Relaxed structures from a DFT study of interstitial Ni at the Frank partial of interstitial type in Si (Fd-3m)

They can include metastable forms and reference structures, such as a clean host or a free molecule. Learned potentials proposed many of the starting structures, and made any amorphous part.

The defect in the dipole's cell (NiSi624), relaxed in r2SCAN:
625
Lattice="20.0514 -20.3168 -0.0005 20.2121 20.3168 -0.0013 0 0 15.3992" pbc="T T T"
Si 25.355 -12.414 0.018
Si 25.367 -10.075 0.049
Si 18.648 -9.762 0.022
Si 14.143 -9.124 0.014
Si 20.895 -9.027 0.036
Si 14.149 -6.741 0.047
Si 30.131 4.403 0.024
Si 25.585 6.801 0.043
Si 18.805 9.018 0.034
Si 25.591 9.195 0.006
Si 21.052 9.771 0.016
Si 14.323 10.049 0.049
Si 14.327 12.394 0.012
Si 27.654 -9.557 0.089
Si 27.64 -7.183 0.096
Si 20.919 -6.68 0.07
Si 29.901 -6.599 0.096
Si 23.194 -6.014 0.081
Si 16.385 -5.883 0.066
Si 29.905 -4.209 0.103
Si 23.242 -3.647 0.11
Si 16.4 -3.507 0.112
Si 25.523 -2.985 0.113
Si 11.805 -2.803 0.122
Si 18.681 -2.735 0.115
Si 25.838 -0.613 0.149
Si 21.082 2.742 0.113
Si 28.113 3.167 0.145
Si 23.369 3.519 0.101
Si 16.471 3.599 0.129
Si 23.358 5.905 0.059
Si 16.509 5.975 0.09
Si 9.782 6.546 0.124
Si 18.789 6.666 0.07
Si 12.048 7.128 0.108
Si 12.041 9.508 0.086
Si 18.751 -0.365 0.176
Si 21.04 0.368 0.166
Si 14.181 2.89 0.159
Si 9.762 4.153 0.172
Ni 28.146 -0.462 0.315
Si 14.188 0.472 0.273
Si 11.922 -0.293 0.427
Si 29.403 1.233 0.759
Si 8.284 -1.331 1.475
Si 5.995 -1.132 1.602
Si 33.594 1.176 1.593
Si 35.736 -1.918 1.738
Si 33.602 -1.086 1.67
Si 5.938 1.128 1.658
Si 3.825 1.951 1.746
Si 37.769 1.982 1.746
Si 22.057 18.352 1.739
Si 19.707 -19.146 1.76
Si 6.377 -4.752 1.847
Si 8.499 -3.623 1.846
Si 22.114 16.012 1.839
Si 19.906 19.16 1.759
Si 24.115 -16.069 1.876
Si 17.555 -15.992 1.855
Si 19.752 -15.206 1.866
Si 26.443 -13.266 1.942
Si 13.129 -13.101 1.905
Si 19.754 -12.874 1.906
Si 15.305 -12.175 1.912
Si 21.99 -12.153 1.922
Si 15.297 -9.828 1.94
Si 10.819 -9.538 1.909
Si 10.859 -7.165 1.899
Si 33.304 -4.738 1.892
Si 35.592 -4.23 1.864
Si 31.38 1.663 1.914
Si 6.361 4.729 1.901
Si 33.404 4.913 1.904
Si 28.856 7.275 1.921
Si 22.205 9.03 1.943
Si 28.89 9.644 1.913
Si 24.429 9.9 1.927
Si 17.699 12.154 1.914
Si 24.429 12.257 1.89
Si 19.933 12.885 1.897
Si 26.61 13.242 1.874
Si 13.239 13.251 1.936
Si 19.92 15.218 1.855
Si 28.742 -10.464 2.018
Si 22.013 -9.818 1.958
Si 24.29 -9.198 1.977
Si 17.523 -8.995 1.953
Si 30.992 -7.515 2.012
Si 24.314 -6.836 2.005
Si 17.536 -6.637 1.988
Si 26.597 -6.227 2.028
Si 12.986 -6.013 1.977
Si 19.799 -5.874 1.999
Si 26.635 -3.824 2.042
Si 12.975 -3.581 2.037
Si 19.839 -3.51 2.033
Si 22.133 -2.792 2.034
Si 15.241 -2.73 2.044
Si 24.588 0.304 2.032
Si 24.556 2.723 2.006
Si 19.918 3.524 2.03
Si 26.787 3.673 2.047
Si 31.275 3.941 2.021
Si 19.937 5.889 1.996
Si 26.739 6.098 1.987
Si 13.117 6.197 2.036
Si 22.2 6.665 1.978
Si 15.398 6.82 2.011
Si 8.698 7.477 2.034
Si 15.414 9.184 1.976
Si 17.688 9.817 1.954
Si 10.955 10.424 2.013
Si 28.908 -3.158 2.066
Si 22.253 -0.414 2.056
Si 17.6 0.42 2.105
Si 17.624 2.796 2.054
Si 10.799 3.149 2.132
Si 13.081 3.791 2.074
Si 15.326 -0.338 2.168
Si 10.874 0.715 2.428
Si 28.912 -0.698 2.472
Si 8.815 -0.064 3.338
Si 5.012 -1.919 3.549
Si 30.895 0.096 3.546
Si 7.135 1.595 3.58
Si 34.606 1.954 3.55
Si 20.73 -18.345 3.689
Si 32.547 -1.572 3.663
Si 2.853 -1.157 3.655
Si 36.781 -1.136 3.662
Si 2.818 1.154 3.67
Si 36.762 1.179 3.664
Si 18.876 18.359 3.68
Si 20.827 -16.004 3.786
Si 23.045 -15.271 3.803
Si 16.493 -15.216 3.8
Si 23.08 -12.958 3.843
Si 16.446 -12.892 3.831
Si 18.657 -12.092 3.839
Si 11.963 -10.188 3.841
Si 7.569 -7.67 3.81
Si 9.708 -6.516 3.814
Si 5.17 -4.206 3.763
Si 9.725 -4.13 3.796
Si 32.237 -3.866 3.818
Si 7.447 3.875 3.822
Si 34.544 4.248 3.807
Si 32.137 7.773 3.831
Si 27.74 10.289 3.838
Si 21.048 12.112 3.825
Si 23.258 12.927 3.812
Si 16.605 12.962 3.834
Si 23.214 15.249 3.77
Si 16.623 15.279 3.789
Si 18.839 16.015 3.774
Si 25.36 -12.405 3.867
Si 25.377 -10.063 3.899
Si 18.66 -9.751 3.874
Si 27.663 -9.541 3.939
Si 14.129 -9.137 3.868
Si 20.908 -9.009 3.887
Si 27.659 -7.161 3.947
Si 14.143 -6.75 3.9
Si 20.934 -6.658 3.919
Si 29.92 -6.572 3.95
Si 23.214 -5.975 3.931
Si 16.381 -5.887 3.917
Si 23.372 3.514 3.928
Si 29.949 4.305 3.896
Si 23.356 5.904 3.902
Si 16.51 5.975 3.938
Si 18.79 6.665 3.917
Si 29.977 6.666 3.869
Si 25.574 6.821 3.902
Si 18.805 9.018 3.881
Si 25.584 9.209 3.863
Si 12.042 9.508 3.935
Si 21.053 9.77 3.864
Si 14.325 10.047 3.898
Si 14.33 12.392 3.86
Si 29.928 -4.171 3.974
Si 23.266 -3.598 3.961
Si 16.398 -3.508 3.961
Si 25.555 -2.892 3.976
Si 11.804 -2.803 3.972
Si 18.681 -2.735 3.96
Si 18.765 -0.364 4.007
Si 21.063 0.369 3.979
Si 21.084 2.744 3.951
Si 14.182 2.889 4.006
Si 27.933 2.87 3.981
Si 16.472 3.599 3.975
Si 9.762 4.151 4.023
Si 9.783 6.545 3.974
Si 12.049 7.128 3.957
Si 25.568 -0.464 4.075
Si 14.186 0.471 4.118
Si 11.921 -0.294 4.274
Si 27.82 0.322 4.274
Si 8.279 -1.33 5.326
Si 5.989 -1.132 5.454
Si 5.929 1.127 5.511
Si 33.676 1.172 5.49
Si 31.389 1.382 5.463
Si 19.716 -19.147 5.611
Si 35.844 -1.943 5.618
Si 33.749 -1.091 5.575
Si 3.814 1.951 5.601
Si 37.783 1.983 5.6
Si 22.05 18.352 5.586
Si 19.897 19.158 5.605
Si 24.114 -16.069 5.725
Si 17.573 -15.991 5.715
Si 19.765 -15.204 5.722
Si 13.094 -13.18 5.743
Si 6.375 -4.748 5.7
Si 33.322 -4.736 5.739
Si 35.614 -4.245 5.719
Si 8.497 -3.621 5.698
Si 31.2 3.694 5.745
Si 6.361 4.729 5.749
Si 33.322 4.811 5.726
Si 24.426 12.262 5.745
Si 19.934 12.884 5.746
Si 26.607 13.245 5.729
Si 19.92 15.217 5.704
Si 22.114 16.012 5.689
Si 26.444 -13.264 5.79
Si 19.762 -12.872 5.758
Si 15.277 -12.214 5.757
Si 21.995 -12.149 5.772
Si 15.283 -9.858 5.787
Si 22.017 -9.814 5.808
Si 10.812 -9.538 5.763
Si 24.293 -9.192 5.825
Si 17.512 -9.01 5.801
Si 10.857 -7.165 5.751
Si 17.528 -6.649 5.836
Si 12.983 -6.014 5.828
Si 19.791 -5.881 5.847
Si 19.935 5.888 5.844
Si 26.728 6.076 5.83
Si 22.197 6.662 5.825
Si 28.826 7.287 5.79
Si 22.203 9.029 5.792
Si 15.416 9.182 5.825
Si 28.881 9.653 5.773
Si 17.69 9.816 5.803
Si 24.423 9.906 5.784
Si 17.7 12.154 5.762
Si 13.25 13.253 5.786
Si 28.745 -10.461 5.865
Si 31.002 -7.511 5.859
Si 24.315 -6.828 5.853
Si 26.595 -6.214 5.871
Si 26.631 -3.804 5.895
Si 12.974 -3.581 5.886
Si 19.827 -3.517 5.881
Si 28.905 -3.155 5.937
Si 22.117 -2.791 5.887
Si 15.239 -2.73 5.892
Si 22.151 -0.413 5.938
Si 17.601 0.42 5.941
Si 24.494 2.748 5.883
Si 17.622 2.795 5.899
Si 19.915 3.523 5.874
Si 26.745 3.632 5.889
Si 13.084 3.788 5.923
Si 13.121 6.192 5.883
Si 15.401 6.817 5.861
Si 8.699 7.479 5.883
Si 10.96 10.426 5.86
Si 15.327 -0.338 6.01
Si 24.417 0.348 5.968
Si 10.802 3.146 5.981
Si 28.831 -0.709 6.254
Si 10.879 0.713 6.277
Si 8.818 -0.063 7.186
Si 30.841 0.08 7.268
Si 5.002 -1.915 7.401
Si 7.137 1.594 7.427
Si 34.649 1.956 7.438
Si 32.519 -1.579 7.473
Si 2.84 -1.158 7.508
Si 36.827 -1.139 7.547
Si 2.806 1.154 7.527
Si 36.795 1.175 7.526
Si 20.715 -18.348 7.553
Si 20.83 -16.007 7.641
Si 16.473 -15.219 7.64
Si 5.166 -4.202 7.615
Si 9.725 -4.13 7.646
Si 34.518 4.247 7.639
Si 16.632 15.27 7.647
Si 23.211 15.252 7.622
Si 18.847 16.011 7.629
Si 18.91 18.354 7.552
Si 23.048 -15.272 7.655
Si 23.08 -12.959 7.693
Si 16.439 -12.897 7.675
Si 25.36 -12.407 7.715
Si 18.651 -12.096 7.685
Si 11.961 -10.209 7.683
Si 25.375 -10.065 7.746
Si 18.655 -9.756 7.721
Si 14.123 -9.15 7.714
Si 20.903 -9.014 7.734
Si 7.566 -7.669 7.665
Si 14.139 -6.76 7.747
Si 9.706 -6.516 7.665
Si 32.244 -3.875 7.66
Si 7.447 3.874 7.67
Si 29.97 4.201 7.68
Si 29.992 6.592 7.679
Si 32.13 7.744 7.667
Si 18.805 9.016 7.732
Si 25.582 9.198 7.712
Si 21.053 9.767 7.716
Si 14.327 10.045 7.747
Si 27.733 10.289 7.695
Si 21.046 12.111 7.676
Si 14.336 12.391 7.71
Si 23.254 12.931 7.664
Si 16.612 12.955 7.688
Si 27.661 -9.542 7.784
Si 27.656 -7.161 7.789
Si 20.927 -6.664 7.768
Si 29.919 -6.581 7.794
Si 23.206 -5.981 7.779
Si 16.375 -5.894 7.764
Si 29.935 -4.183 7.819
Si 23.247 -3.605 7.81
Si 16.39 -3.515 7.809
Si 25.531 -2.9 7.825
Si 11.805 -2.803 7.822
Si 18.669 -2.74 7.81
Si 21.055 2.747 7.812
Si 27.909 2.837 7.819
Si 23.333 3.53 7.802
Si 16.477 3.596 7.827
Si 23.341 5.912 7.762
Si 16.512 5.972 7.789
Si 9.784 6.542 7.821
Si 18.792 6.663 7.77
Si 25.569 6.802 7.751
Si 12.051 7.121 7.803
Si 12.047 9.498 7.777
Si 25.521 -0.474 7.926
Si 18.719 -0.367 7.867
Si 20.99 0.374 7.851
Si 14.186 2.889 7.857
Si 9.763 4.149 7.87
Si 14.195 0.471 7.969
Si 11.926 -0.293 8.124
Si 27.774 0.302 8.08
Si 8.28 -1.329 9.173
Si 31.362 1.376 9.208
Si 5.99 -1.131 9.301
Si 33.646 1.159 9.33
Si 33.697 -1.105 9.413
Si 5.935 1.128 9.359
Si 3.821 1.95 9.447
Si 19.698 -19.148 9.482
Si 8.497 -3.619 9.547
Si 35.807 -1.943 9.465
Si 37.757 1.978 9.484
Si 22.114 16.013 9.543
Si 22.054 18.354 9.452
Si 19.902 19.158 9.481
Si 24.115 -16.071 9.576
Si 17.556 -15.996 9.559
Si 19.752 -15.209 9.568
Si 26.443 -13.269 9.638
Si 13.088 -13.189 9.587
Si 19.753 -12.878 9.606
Si 15.27 -12.22 9.602
Si 21.988 -12.156 9.62
Si 15.278 -9.864 9.634
Si 10.812 -9.553 9.605
Si 17.506 -9.016 9.648
Si 10.858 -7.175 9.596
Si 6.373 -4.745 9.55
Si 33.319 -4.74 9.588
Si 35.611 -4.248 9.568
Si 31.198 3.675 9.574
Si 6.361 4.726 9.599
Si 33.314 4.803 9.569
Si 28.847 7.233 9.614
Si 22.202 9.029 9.648
Si 28.89 9.615 9.608
Si 24.423 9.902 9.632
Si 17.701 12.151 9.618
Si 24.425 12.26 9.593
Si 19.934 12.883 9.599
Si 13.248 13.247 9.633
Si 26.603 13.25 9.579
Si 19.922 15.215 9.56
Si 28.743 -10.471 9.709
Si 22.009 -9.822 9.656
Si 24.285 -9.203 9.672
Si 31.006 -7.545 9.689
Si 24.304 -6.842 9.699
Si 17.521 -6.656 9.684
Si 26.585 -6.235 9.715
Si 12.983 -6.02 9.676
Si 19.782 -5.889 9.695
Si 26.614 -3.829 9.734
Si 12.974 -3.585 9.736
Si 19.814 -3.525 9.731
Si 22.098 -2.802 9.737
Si 15.238 -2.733 9.744
Si 24.482 2.738 9.735
Si 19.915 3.523 9.744
Si 26.739 3.61 9.734
Si 19.934 5.889 9.702
Si 26.731 6.056 9.677
Si 13.12 6.194 9.735
Si 22.197 6.663 9.69
Si 15.4 6.816 9.711
Si 8.698 7.471 9.729
Si 15.416 9.18 9.675
Si 17.69 9.814 9.656
Si 10.962 10.403 9.7
Si 28.89 -3.189 9.764
Si 22.108 -0.423 9.781
Si 24.357 0.336 9.803
Si 17.596 0.419 9.813
Si 17.622 2.795 9.76
Si 10.801 3.147 9.83
Si 13.084 3.789 9.773
Si 15.323 -0.339 9.87
Si 28.814 -0.741 10.031
Si 10.88 0.714 10.126
Si 8.819 -0.064 11.034
Si 30.8 0.103 11.035
Si 5.014 -1.916 11.253
Si 32.463 -1.58 11.317
Si 7.14 1.595 11.277
Si 34.541 1.932 11.323
Si 20.732 -18.347 11.4
Si 2.856 -1.156 11.362
Si 36.775 -1.143 11.406
Si 2.821 1.155 11.376
Si 36.715 1.171 11.396
Si 18.872 18.358 11.409
Si 20.823 -16.007 11.489
Si 23.042 -15.276 11.503
Si 16.463 -15.229 11.487
Si 23.073 -12.966 11.542
Si 16.43 -12.905 11.522
Si 18.642 -12.105 11.533
Si 11.962 -10.208 11.53
Si 9.708 -6.517 11.508
Si 5.168 -4.202 11.466
Si 9.725 -4.131 11.493
Si 32.222 -3.885 11.503
Si 7.447 3.875 11.521
Si 29.985 4.177 11.527
Si 34.505 4.233 11.486
Si 30.005 6.577 11.525
Si 32.133 7.745 11.512
Si 27.742 10.279 11.527
Si 21.047 12.113 11.529
Si 27.782 12.641 11.502
Si 23.257 12.929 11.514
Si 16.607 12.957 11.54
Si 23.213 15.25 11.473
Si 16.627 15.273 11.499
Si 18.841 16.013 11.48
Si 25.354 -12.418 11.563
Si 25.365 -10.081 11.594
Si 18.647 -9.765 11.569
Si 27.652 -9.567 11.628
Si 14.124 -9.15 11.562
Si 20.894 -9.026 11.583
Si 27.643 -7.197 11.63
Si 14.14 -6.759 11.597
Si 20.915 -6.676 11.615
Si 29.916 -6.65 11.616
Si 23.191 -6.004 11.627
Si 16.377 -5.893 11.615
Si 29.924 -4.282 11.607
Si 23.357 5.902 11.62
Si 16.509 5.974 11.641
Si 18.789 6.665 11.623
Si 25.582 6.803 11.599
Si 18.804 9.018 11.585
Si 25.588 9.196 11.557
Si 12.043 9.503 11.633
Si 21.051 9.77 11.568
Si 14.325 10.043 11.597
Si 14.332 12.386 11.559
Si 23.228 -3.629 11.656
Si 16.393 -3.514 11.662
Si 25.51 -2.948 11.668
Si 11.805 -2.803 11.671
Si 18.673 -2.74 11.665
Si 25.442 -0.52 11.731
Si 18.742 -0.367 11.733
Si 21.028 0.367 11.732
Si 21.079 2.742 11.675
Si 27.917 2.807 11.655
Si 14.181 2.89 11.709
Si 23.37 3.513 11.68
Si 16.471 3.599 11.681
Si 9.763 4.151 11.721
Si 9.783 6.545 11.672
Si 12.049 7.125 11.656
Si 27.665 0.242 11.802
Si 14.188 0.472 11.823
Si 11.923 -0.293 11.976
Si 8.287 -1.331 13.024
Si 31.162 1.312 13.09
Si 5.999 -1.131 13.153
Si 5.94 1.128 13.21
Si 33.49 1.147 13.218
Si 19.707 -19.148 13.317
Si 35.741 -1.93 13.328
Si 33.605 -1.113 13.284
Si 3.826 1.951 13.298
Si 37.768 1.978 13.308
Si 22.056 18.352 13.294
Si 19.904 19.158 13.319
Si 24.114 -16.068 13.425
Si 17.55 -15.997 13.407
Si 19.746 -15.213 13.417
Si 13.087 -13.185 13.433
Si 15.271 -12.22 13.45
Si 10.858 -7.167 13.443
Si 6.378 -4.752 13.398
Si 33.311 -4.75 13.427
Si 35.598 -4.242 13.417
Si 8.5 -3.623 13.396
Si 31.188 3.657 13.45
Si 6.361 4.728 13.449
Si 33.307 4.799 13.411
Si 28.893 9.63 13.449
Si 24.429 12.257 13.441
Si 19.932 12.885 13.449
Si 26.61 13.241 13.424
Si 19.919 15.217 13.409
Si 22.113 16.012 13.392
Si 26.442 -13.266 13.49
Si 19.745 -12.885 13.455
Si 21.978 -12.17 13.47
Si 15.28 -9.861 13.483
Si 21.993 -9.841 13.506
Si 10.817 -9.541 13.45
Si 24.265 -9.236 13.521
Si 17.508 -9.015 13.498
Si 24.27 -6.887 13.547
Si 17.526 -6.653 13.535
Si 12.985 -6.014 13.524
Si 19.789 -5.887 13.547
Si 28.827 -3.399 13.525
Si 19.936 5.888 13.55
Si 26.753 6.067 13.522
Si 22.199 6.666 13.534
Si 28.865 7.255 13.454
Si 22.204 9.03 13.495
Si 15.413 9.183 13.527
Si 17.687 9.817 13.506
Si 24.428 9.9 13.479
Si 17.698 12.154 13.468
Si 13.241 13.241 13.479
Si 28.74 -10.467 13.564
Si 30.993 -7.527 13.558
Si 26.545 -6.316 13.558
Si 26.549 -3.947 13.577
Si 12.975 -3.582 13.586
Si 19.826 -3.522 13.583
Si 22.117 -2.805 13.595
Si 15.24 -2.73 13.595
Si 28.524 -1.06 13.597
Si 24.552 2.706 13.61
Si 17.622 2.795 13.607
Si 19.915 3.523 13.59
Si 26.811 3.626 13.582
Si 13.082 3.791 13.625
Si 13.118 6.196 13.586
Si 15.398 6.819 13.562
Si 8.697 7.475 13.581
Si 10.956 10.416 13.561
Si 22.197 -0.425 13.661
Si 15.324 -0.338 13.72
Si 24.502 0.287 13.726
Si 17.597 0.42 13.663
Si 10.8 3.149 13.682
Si 10.879 0.715 13.977
Si 30.422 -0.275 14.655
Si 8.821 -0.065 14.886
Si 5.014 -1.918 15.099
Si 7.143 1.595 15.128
Si 34.579 1.963 15.101
Si 20.73 -18.346 15.242
Si 32.347 -1.607 15.175
Si 2.856 -1.157 15.206
Si 36.786 -1.136 15.232
Si 2.819 1.154 15.222
Si 36.739 1.178 15.214
Si 18.879 18.359 15.244
Si 20.824 -16.006 15.336
Si 16.461 -15.22 15.337
Si 5.17 -4.205 15.313
Si 9.726 -4.133 15.344
Si 32.219 -3.914 15.347
Si 34.498 4.256 15.335
Si 23.215 15.249 15.321
Si 16.619 15.279 15.347
Si 18.836 16.015 15.328
Si 23.043 -15.274 15.353
Si 23.074 -12.963 15.393
Si 16.431 -12.897 15.374
Si 18.644 -12.102 15.384
Si 11.983 -10.157 15.38
Si 9.71 -6.52 15.36
Si 7.447 3.876 15.371
Si 30.064 6.731 15.385
Si 32.188 7.818 15.369
Si 27.746 10.277 15.378
Si 21.048 12.113 15.376
Si 27.785 12.639 15.353
Si 23.258 12.928 15.362
Si 16.603 12.962 15.388
